Relaxed structures: P-3m1 PtS2(0001) on I-42d AgAlSe2(101)

11 cells of PtS2(0001) on 3 of AgAlSe2(101), with [1-100] along [010]; the film is strained by −3.0% and −4.8% in the plane and +5.8% along its normal. The learned potential PET-MAD placed the film on the substrate, for up to three pairs of terminations. DFT then relaxed up to 6 Å on each side of the interface, with the rest of the substrate held and the rest of the film rigid, and the same atoms of each slab alone.

The interface (24 Ag, 24 Al, 55 Pt, 110 S and 48 Se atoms), relaxed in r2SCAN+rVV10:
261
Lattice="5.9761 0 0 -2.9881 18.6136 0 0 0 60.48" pbc="T T F"
Se 1.581 0.528 7.043
Se 4.569 6.733 7.043
Se 1.581 12.938 7.043
Se 1.657 4.367 7.867
Se -1.331 10.572 7.867
Se 1.657 16.776 7.867
Al 2.615 2.254 8.151
Al -0.373 8.458 8.151
Al 2.615 14.663 8.151
Al 3.016 6.144 8.703
Al 0.028 12.348 8.703
Al -2.96 18.553 8.703
Se 4.627 1.885 9.29
Se 1.639 8.09 9.29
Se -1.349 14.294 9.29
Ag 0.173 3.979 9.995
Ag 3.161 10.183 9.995
Ag 0.173 16.388 9.995
Se 4.255 5.691 10.722
Se 1.267 11.896 10.722
Se -1.721 18.1 10.722
Ag 3 1.404 11.309
Ag 0.012 7.609 11.309
Ag 3 13.813 11.309
Se 1.494 3.408 12.212
Se -1.494 9.613 12.212
Se 1.494 15.817 12.212
Al 2.988 5.214 12.676
Al 0 11.418 12.676
Al 2.988 17.623 12.676
Se 4.7 0.92 13.331
Se 1.712 7.125 13.331
Se -1.276 13.329 13.331
Al 0 2.831 13.986
Al 2.988 9.036 13.986
Al 0 15.24 13.986
Se 4.482 4.637 14.449
Se 1.494 10.842 14.449
Se -1.494 17.046 14.449
Ag 2.988 0.448 15.295
Ag 0 6.653 15.295
Ag 2.988 12.857 15.295
Se 1.276 2.359 15.95
Se 4.264 8.564 15.95
Se 1.276 14.768 15.95
Ag 2.988 4.27 16.604
Ag 0 10.475 16.604
Ag 2.988 16.679 16.604
Se 4.482 0.082 17.45
Se 1.494 6.286 17.45
Se -1.494 12.491 17.45
Al 0 1.887 17.914
Al 2.988 8.092 17.914
Al 0 14.296 17.914
Se 4.7 3.798 18.568
Se 1.712 10.003 18.568
Se -1.276 16.207 18.568
Al 0 5.709 19.223
Al 2.988 11.914 19.223
Al 0 18.118 19.223
Se 1.494 1.311 19.687
Se 4.482 7.515 19.687
Se 1.494 13.72 19.687
Ag 2.988 3.326 20.532
Ag 0 9.531 20.532
Ag 2.988 15.736 20.532
Se 1.276 5.237 21.187
Se -1.712 11.442 21.187
Se 1.276 17.646 21.187
Ag -0.019 0.94 21.838
Ag -0.027 13.357 21.838
Ag 3.008 7.13 21.887
Se 4.508 2.987 22.669
Se 1.482 9.168 22.664
Se -1.488 15.391 22.675
Al 3.001 10.929 23.149
Al 0.045 4.75 23.181
Al 0.038 17.142 23.169
Se 1.779 0.495 23.716
Se 1.783 12.905 23.708
Se 4.775 6.692 23.811
Al 3.075 2.381 24.485
Al 0.055 8.629 24.515
Al 3.07 14.776 24.503
Se 1.604 4.256 24.953
Se -1.496 10.432 24.955
Se 1.572 16.629 24.95
Ag -0.215 12.796 25.243
Ag 5.769 0.423 25.295
Ag 2.719 6.704 25.324
Se 3.938 1.686 26.533
Se -1.975 14.085 26.528
Ag 0.051 3.1 26.587
Se 1.066 8.157 26.555
Ag -0.058 15.742 26.714
Ag 2.718 10.1 26.891
S 2.688 11.195 29.228
S -0.287 12.926 29.247
S 2.638 1.089 29.323
S -0.264 2.811 29.32
S 2.693 4.49 29.308
S -0.295 6.144 29.313
S 2.726 7.835 29.329
S -0.318 9.541 29.281
S 2.621 14.641 29.263
S -0.299 16.327 29.258
S 2.674 18.038 29.275
Pt 3.688 12.936 30.528
Pt 0.7 1.088 30.642
Pt 3.693 2.782 30.603
Pt 0.728 4.481 30.65
Pt 3.716 6.162 30.648
Pt 0.718 7.856 30.597
Pt 3.705 9.547 30.617
Pt 0.706 11.237 30.565
Pt 0.689 14.623 30.596
Pt -2.305 16.318 30.561
Pt 0.697 18.016 30.599
S 4.672 1.087 31.925
S 1.741 2.771 31.929
S 4.72 4.449 31.936
S 1.728 6.19 31.936
S -1.248 7.873 31.918
S 1.708 9.556 31.902
S -1.26 11.28 31.863
S 1.726 12.933 31.855
S -1.324 14.614 31.87
S 1.718 16.315 31.881
S -1.28 17.982 31.898
S 2.758 1.09 34.815
S -0.23 2.782 34.815
S 2.758 4.475 34.815
S -0.23 6.167 34.815
S 2.758 7.859 34.815
S -0.23 9.551 34.815
S 2.758 11.243 34.815
S -0.23 12.935 34.815
S 2.758 14.627 34.815
S -0.23 16.32 34.815
S 2.758 18.012 34.815
Pt 0.778 1.091 36.123
Pt 3.766 2.784 36.123
Pt 0.778 4.476 36.123
Pt 3.766 6.168 36.123
Pt 0.778 7.86 36.123
Pt 3.766 9.552 36.123
Pt 0.778 11.244 36.123
Pt 3.766 12.936 36.123
Pt 0.778 14.629 36.123
Pt -2.21 16.321 36.123
Pt 0.778 18.013 36.123
S 4.774 1.092 37.433
S 1.786 2.784 37.433
S 4.774 4.476 37.433
S 1.786 6.168 37.433
S -1.202 7.86 37.433
S 1.786 9.553 37.433
S -1.202 11.245 37.433
S 1.786 12.937 37.433
S -1.202 14.629 37.433
S 1.785 16.321 37.433
S -1.202 18.013 37.433
S 2.758 1.09 40.202
S -0.23 2.782 40.202
S 2.758 4.475 40.202
S -0.23 6.167 40.202
S 2.758 7.859 40.202
S -0.23 9.551 40.202
S 2.758 11.243 40.202
S -0.23 12.935 40.202
S 2.758 14.627 40.202
S -0.23 16.32 40.202
S 2.758 18.012 40.202
Pt 0.778 1.091 41.511
Pt 3.766 2.784 41.511
Pt 0.778 4.476 41.511
Pt 3.766 6.168 41.511
Pt 0.778 7.86 41.511
Pt 3.766 9.552 41.511
Pt 0.778 11.244 41.511
Pt 3.766 12.936 41.511
Pt 0.778 14.629 41.511
Pt -2.21 16.321 41.511
Pt 0.778 18.013 41.511
S 4.774 1.092 42.82
S 1.786 2.784 42.82
S 4.774 4.476 42.82
S 1.786 6.168 42.82
S -1.202 7.86 42.82
S 1.786 9.553 42.82
S -1.202 11.245 42.82
S 1.786 12.937 42.82
S -1.202 14.629 42.82
S 1.785 16.321 42.82
S -1.202 18.013 42.82
S 2.758 1.09 45.59
S -0.23 2.782 45.59
S 2.758 4.475 45.59
S -0.23 6.167 45.59
S 2.758 7.859 45.59
S -0.23 9.551 45.59
S 2.758 11.243 45.59
S -0.23 12.935 45.59
S 2.758 14.627 45.59
S -0.23 16.32 45.59
S 2.758 18.012 45.59
Pt 0.778 1.091 46.899
Pt 3.766 2.784 46.899
Pt 0.778 4.476 46.899
Pt 3.766 6.168 46.899
Pt 0.778 7.86 46.899
Pt 3.766 9.552 46.899
Pt 0.778 11.244 46.899
Pt 3.766 12.936 46.899
Pt 0.778 14.629 46.899
Pt -2.21 16.321 46.899
Pt 0.778 18.013 46.899
S 4.774 1.092 48.208
S 1.786 2.784 48.208
S 4.774 4.476 48.208
S 1.786 6.168 48.208
S -1.202 7.86 48.208
S 1.786 9.553 48.208
S -1.202 11.245 48.208
S 1.786 12.937 48.208
S -1.202 14.629 48.208
S 1.785 16.321 48.208
S -1.202 18.013 48.208
S 2.809 1.077 50.958
S -0.179 2.769 50.958
S 2.809 4.461 50.958
S -0.179 6.153 50.958
S 2.809 7.845 50.958
S -0.179 9.537 50.958
S 2.809 11.229 50.958
S -0.179 12.921 50.958
S 2.809 14.614 50.958
S -0.179 16.306 50.958
S 2.809 17.998 50.958
Pt 0.831 1.075 52.256
Pt 3.819 2.768 52.256
Pt 0.831 4.46 52.256
Pt 3.819 6.152 52.256
Pt 0.831 7.844 52.256
Pt 3.819 9.536 52.256
Pt 0.83 11.228 52.256
Pt 3.819 12.92 52.256
Pt 0.831 14.613 52.256
Pt -2.158 16.305 52.256
Pt 0.83 17.997 52.256
S 4.828 1.077 53.577
S 1.84 2.769 53.577
S 4.828 4.461 53.577
S 1.84 6.153 53.577
S -1.148 7.845 53.577
S 1.84 9.537 53.577
S -1.148 11.229 53.577
S 1.84 12.922 53.577
S -1.148 14.614 53.577
S 1.84 16.306 53.577
S -1.148 17.998 53.577

The strained slab of P-3m1 PtS2(0001) alone (55 Pt and 110 S atoms), relaxed in r2SCAN+rVV10:
165
Lattice="5.9761 0 0 -2.9881 18.6136 0 0 0 38.4" pbc="T T F"
S 2.701 1.09 7.094
S -0.287 2.782 7.094
S 2.701 4.474 7.094
S -0.287 6.166 7.094
S 2.701 7.859 7.094
S -0.287 9.551 7.094
S 2.701 11.243 7.094
S -0.287 12.935 7.094
S 2.701 14.627 7.094
S -0.287 16.319 7.094
S 2.701 18.011 7.094
Pt 0.723 1.09 8.406
Pt 3.711 2.782 8.406
Pt 0.723 4.474 8.406
Pt 3.711 6.166 8.406
Pt 0.723 7.859 8.406
Pt 3.711 9.551 8.406
Pt 0.723 11.243 8.406
Pt 3.711 12.935 8.406
Pt 0.723 14.627 8.406
Pt -2.265 16.319 8.406
Pt 0.723 18.011 8.406
S 4.721 1.09 9.703
S 1.733 2.782 9.702
S 4.721 4.474 9.703
S 1.733 6.166 9.702
S -1.255 7.859 9.703
S 1.733 9.551 9.702
S -1.255 11.243 9.703
S 1.733 12.935 9.702
S -1.255 14.627 9.703
S 1.733 16.319 9.703
S -1.255 18.011 9.703
S 2.764 1.092 12.5
S -0.224 2.784 12.5
S 2.764 4.476 12.5
S -0.224 6.168 12.5
S 2.764 7.861 12.5
S -0.224 9.553 12.5
S 2.764 11.245 12.5
S -0.224 12.937 12.5
S 2.764 14.629 12.5
S -0.224 16.321 12.5
S 2.764 18.013 12.5
Pt 0.784 1.093 13.809
Pt 3.772 2.785 13.809
Pt 0.784 4.477 13.809
Pt 3.772 6.169 13.809
Pt 0.784 7.862 13.809
Pt 3.772 9.554 13.809
Pt 0.784 11.246 13.809
Pt 3.772 12.938 13.809
Pt 0.784 14.63 13.809
Pt -2.204 16.322 13.809
Pt 0.784 18.014 13.809
S 4.78 1.093 15.118
S 1.792 2.785 15.118
S 4.78 4.478 15.118
S 1.792 6.17 15.118
S -1.196 7.862 15.118
S 1.792 9.554 15.118
S -1.196 11.246 15.118
S 1.792 12.938 15.118
S -1.196 14.63 15.118
S 1.792 16.323 15.118
S -1.196 18.015 15.118
S 2.764 1.092 17.887
S -0.224 2.784 17.887
S 2.764 4.476 17.887
S -0.224 6.168 17.887
S 2.764 7.861 17.887
S -0.224 9.553 17.887
S 2.764 11.245 17.887
S -0.224 12.937 17.887
S 2.764 14.629 17.887
S -0.224 16.321 17.887
S 2.764 18.013 17.887
Pt 0.784 1.093 19.196
Pt 3.772 2.785 19.196
Pt 0.784 4.477 19.196
Pt 3.772 6.169 19.196
Pt 0.784 7.862 19.196
Pt 3.772 9.554 19.196
Pt 0.784 11.246 19.196
Pt 3.772 12.938 19.196
Pt 0.784 14.63 19.196
Pt -2.204 16.322 19.196
Pt 0.784 18.014 19.196
S 4.78 1.093 20.506
S 1.792 2.785 20.506
S 4.78 4.478 20.506
S 1.792 6.17 20.506
S -1.196 7.862 20.506
S 1.792 9.554 20.506
S -1.196 11.246 20.506
S 1.792 12.938 20.506
S -1.196 14.63 20.506
S 1.792 16.323 20.506
S -1.196 18.015 20.506
S 2.764 1.092 23.275
S -0.224 2.784 23.275
S 2.764 4.476 23.275
S -0.224 6.168 23.275
S 2.764 7.861 23.275
S -0.224 9.553 23.275
S 2.764 11.245 23.275
S -0.224 12.937 23.275
S 2.764 14.629 23.275
S -0.224 16.321 23.275
S 2.764 18.013 23.275
Pt 0.784 1.093 24.584
Pt 3.772 2.785 24.584
Pt 0.784 4.477 24.584
Pt 3.772 6.169 24.584
Pt 0.784 7.862 24.584
Pt 3.772 9.554 24.584
Pt 0.784 11.246 24.584
Pt 3.772 12.938 24.584
Pt 0.784 14.63 24.584
Pt -2.204 16.322 24.584
Pt 0.784 18.014 24.584
S 4.78 1.093 25.893
S 1.792 2.785 25.893
S 4.78 4.478 25.893
S 1.792 6.17 25.893
S -1.196 7.862 25.893
S 1.792 9.554 25.893
S -1.196 11.246 25.893
S 1.792 12.938 25.893
S -1.196 14.63 25.893
S 1.792 16.323 25.893
S -1.196 18.015 25.893
S 2.815 1.078 28.643
S -0.173 2.77 28.643
S 2.815 4.462 28.643
S -0.173 6.154 28.643
S 2.815 7.847 28.643
S -0.173 9.539 28.643
S 2.815 11.231 28.643
S -0.173 12.923 28.643
S 2.815 14.615 28.643
S -0.173 16.307 28.643
S 2.815 18 28.643
Pt 0.837 1.077 29.941
Pt 3.825 2.769 29.941
Pt 0.837 4.461 29.941
Pt 3.825 6.153 29.941
Pt 0.837 7.846 29.941
Pt 3.825 9.538 29.941
Pt 0.837 11.23 29.941
Pt 3.825 12.922 29.941
Pt 0.837 14.614 29.941
Pt -2.151 16.306 29.941
Pt 0.837 17.998 29.941
S 4.835 1.078 31.262
S 1.847 2.77 31.262
S 4.835 4.463 31.262
S 1.847 6.155 31.262
S -1.141 7.847 31.262
S 1.847 9.539 31.262
S -1.141 11.231 31.262
S 1.847 12.923 31.262
S -1.141 14.615 31.262
S 1.847 16.308 31.262
S -1.141 18 31.262

The interface (24 Ag, 24 Al, 55 Pt, 110 S and 48 Se atoms), relaxed in r2SCAN+rVV10:
261
Lattice="5.9761 0 0 -2.9881 18.6136 0 0 0 60.48" pbc="T T F"
Se 3.868 2.917 7.084
Se 0.88 9.122 7.084
Se -2.108 15.326 7.084
Ag 5.735 1.438 7.68
Ag 2.747 7.642 7.68
Ag -0.241 13.847 7.68
Ag -0.334 4.197 8.457
Ag 2.654 10.402 8.457
Ag -0.334 16.606 8.457
Se 1.631 0.427 8.945
Se 4.619 6.631 8.945
Se 1.631 12.836 8.945
Al 3.069 2.38 9.228
Al 0.081 8.584 9.228
Al 3.069 14.789 9.228
Se 1.736 4.245 10.007
Se -1.252 10.45 10.007
Se 1.736 16.654 10.007
Al 2.989 6.187 10.652
Al 0.001 12.392 10.652
Al 2.989 18.596 10.652
Se 4.474 1.778 11.107
Se 1.486 7.982 11.107
Se -1.502 14.187 11.107
Ag 0 3.775 11.952
Ag 2.988 9.979 11.952
Ag 0 16.184 11.952
Se 4.264 5.686 12.607
Se 1.276 11.89 12.607
Se -1.712 18.095 12.607
Ag 2.988 1.392 13.262
Ag 0 7.597 13.262
Ag 2.988 13.801 13.262
Se 1.494 3.408 14.107
Se -1.494 9.613 14.107
Se 1.494 15.817 14.107
Al 2.988 5.214 14.571
Al 0 11.418 14.571
Al 2.988 17.623 14.571
Se 4.7 0.92 15.226
Se 1.712 7.125 15.226
Se -1.276 13.329 15.226
Al 0 2.831 15.88
Al 2.988 9.036 15.88
Al 0 15.24 15.88
Se 4.482 4.637 16.344
Se 1.494 10.842 16.344
Se -1.494 17.046 16.344
Ag 2.988 0.448 17.19
Ag 0 6.653 17.19
Ag 2.988 12.857 17.19
Se 1.276 2.359 17.844
Se 4.264 8.564 17.844
Se 1.276 14.768 17.844
Ag 2.988 4.27 18.499
Ag 0 10.475 18.499
Ag 2.988 16.679 18.499
Se 4.482 0.082 19.345
Se 1.494 6.286 19.345
Se -1.494 12.491 19.345
Al 0 1.887 19.808
Al 2.988 8.092 19.808
Al 0 14.296 19.808
Se 4.7 3.798 20.463
Se 1.712 10.003 20.463
Se -1.276 16.207 20.463
Al 0 5.709 21.118
Al 2.988 11.914 21.118
Al 0 18.118 21.118
Se 1.494 1.311 21.582
Se 4.482 7.515 21.582
Se 1.494 13.72 21.582
Ag 3.047 3.281 22.527
Ag 0.019 9.521 22.517
Ag 3.179 15.634 22.609
Se 1.307 5.236 23.035
Se -1.674 11.503 23.045
Se 1.264 17.499 23.032
Ag 0.192 0.523 23.762
Ag 3.234 6.891 23.824
Ag 0.281 13.194 23.858
Se 4.734 2.742 24.469
Se 1.74 9.03 24.452
Se -1.323 15.139 24.774
Al 0.046 4.74 25.005
Al 3.04 11.029 25.023
Al 0.059 17.099 25.065
Al -0.291 8.621 25.518
Al 2.703 2.415 25.563
Se 1.729 0.318 25.875
Se 4.721 6.523 25.93
Se 1.72 12.745 26.01
Al 2.889 14.781 26.358
Se 1.69 4.202 26.587
Se -1.279 10.409 26.556
Se 1.835 16.834 26.594
S 3.119 14.7 28.947
S 0.078 12.937 29.048
S 0.036 16.483 29.052
S 3.043 11.231 29.202
S -2.899 18.22 29.211
S 3.067 1.284 29.328
S 0.111 9.53 29.345
S 0.067 2.912 29.438
S 3.078 7.885 29.416
S 3.111 4.579 29.503
S 0.105 6.242 29.474
Pt 1.084 14.715 30.261
Pt -1.889 13.011 30.351
Pt -1.902 16.416 30.374
Pt 1.089 11.331 30.506
Pt 1.083 18.101 30.479
Pt 4.085 9.64 30.619
Pt 1.092 1.176 30.653
Pt 4.089 2.863 30.768
Pt 1.112 4.558 30.78
Pt 4.106 6.257 30.795
Pt 1.114 7.945 30.754
S -0.835 14.713 31.595
S 2.106 13.106 31.655
S 2.064 16.335 31.67
S -0.911 11.433 31.794
S -0.897 17.984 31.786
S 5.082 1.063 31.935
S 2.112 9.735 31.93
S -0.876 8.02 32.032
S 2.097 2.822 32.056
S 5.113 4.546 32.086
S 2.124 6.257 32.086
S 3.161 1.184 34.874
S 0.173 2.876 34.874
S 3.161 4.568 34.874
S 0.173 6.26 34.874
S 3.161 7.952 34.874
S 0.173 9.644 34.874
S 3.161 11.337 34.874
S 0.173 13.029 34.874
S 3.161 14.721 34.874
S 0.173 16.413 34.874
S -2.816 18.105 34.874
Pt 1.18 1.185 36.183
Pt 4.168 2.877 36.183
Pt 1.18 4.569 36.183
Pt 4.168 6.261 36.183
Pt 1.18 7.953 36.183
Pt 4.168 9.646 36.183
Pt 1.18 11.338 36.183
Pt -1.808 13.03 36.183
Pt 1.18 14.722 36.183
Pt -1.808 16.414 36.183
Pt 1.18 18.106 36.183
S 5.176 1.185 37.493
S 2.188 2.877 37.493
S 5.176 4.569 37.493
S 2.188 6.262 37.493
S -0.8 7.954 37.493
S 2.188 9.646 37.493
S -0.8 11.338 37.493
S 2.188 13.03 37.493
S -0.8 14.722 37.493
S 2.188 16.415 37.493
S -0.8 18.107 37.493
S 3.161 1.184 40.262
S 0.173 2.876 40.262
S 3.161 4.568 40.262
S 0.173 6.26 40.262
S 3.161 7.952 40.262
S 0.173 9.644 40.262
S 3.161 11.337 40.262
S 0.173 13.029 40.262
S 3.161 14.721 40.262
S 0.173 16.413 40.262
S -2.816 18.105 40.262
Pt 1.18 1.185 41.571
Pt 4.168 2.877 41.571
Pt 1.18 4.569 41.571
Pt 4.168 6.261 41.571
Pt 1.18 7.953 41.571
Pt 4.168 9.646 41.571
Pt 1.18 11.338 41.571
Pt -1.808 13.03 41.571
Pt 1.18 14.722 41.571
Pt -1.808 16.414 41.571
Pt 1.18 18.106 41.571
S 5.176 1.185 42.88
S 2.188 2.877 42.88
S 5.176 4.569 42.88
S 2.188 6.262 42.88
S -0.8 7.954 42.88
S 2.188 9.646 42.88
S -0.8 11.338 42.88
S 2.188 13.03 42.88
S -0.8 14.722 42.88
S 2.188 16.415 42.88
S -0.8 18.107 42.88
S 3.161 1.184 45.65
S 0.173 2.876 45.65
S 3.161 4.568 45.65
S 0.173 6.26 45.65
S 3.161 7.952 45.65
S 0.173 9.644 45.65
S 3.161 11.337 45.65
S 0.173 13.029 45.65
S 3.161 14.721 45.65
S 0.173 16.413 45.65
S -2.816 18.105 45.65
Pt 1.18 1.185 46.959
Pt 4.168 2.877 46.959
Pt 1.18 4.569 46.959
Pt 4.168 6.261 46.959
Pt 1.18 7.953 46.959
Pt 4.168 9.646 46.959
Pt 1.18 11.338 46.959
Pt -1.808 13.03 46.959
Pt 1.18 14.722 46.959
Pt -1.808 16.414 46.959
Pt 1.18 18.106 46.959
S 5.176 1.185 48.268
S 2.188 2.877 48.268
S 5.176 4.569 48.268
S 2.188 6.262 48.268
S -0.8 7.954 48.268
S 2.188 9.646 48.268
S -0.8 11.338 48.268
S 2.188 13.03 48.268
S -0.8 14.722 48.268
S 2.188 16.415 48.268
S -0.8 18.107 48.268
S 3.211 1.17 51.018
S 0.223 2.862 51.018
S 3.211 4.554 51.018
S 0.223 6.246 51.018
S 3.211 7.939 51.018
S 0.223 9.631 51.018
S 3.211 11.323 51.018
S 0.223 13.015 51.018
S 3.211 14.707 51.018
S 0.223 16.399 51.018
S -2.765 18.091 51.018
Pt 1.233 1.169 52.316
Pt 4.221 2.861 52.316
Pt 1.233 4.553 52.316
Pt 4.221 6.245 52.316
Pt 1.233 7.937 52.316
Pt 4.221 9.629 52.316
Pt 1.233 11.322 52.316
Pt -1.755 13.014 52.316
Pt 1.233 14.706 52.316
Pt -1.755 16.398 52.316
Pt 1.233 18.09 52.316
S 5.231 1.17 53.637
S 2.243 2.862 53.637
S 5.231 4.554 53.637
S 2.243 6.247 53.637
S -0.745 7.939 53.637
S 2.243 9.631 53.637
S -0.745 11.323 53.637
S 2.243 13.015 53.637
S -0.745 14.707 53.637
S 2.243 16.399 53.637
S -0.745 18.091 53.637
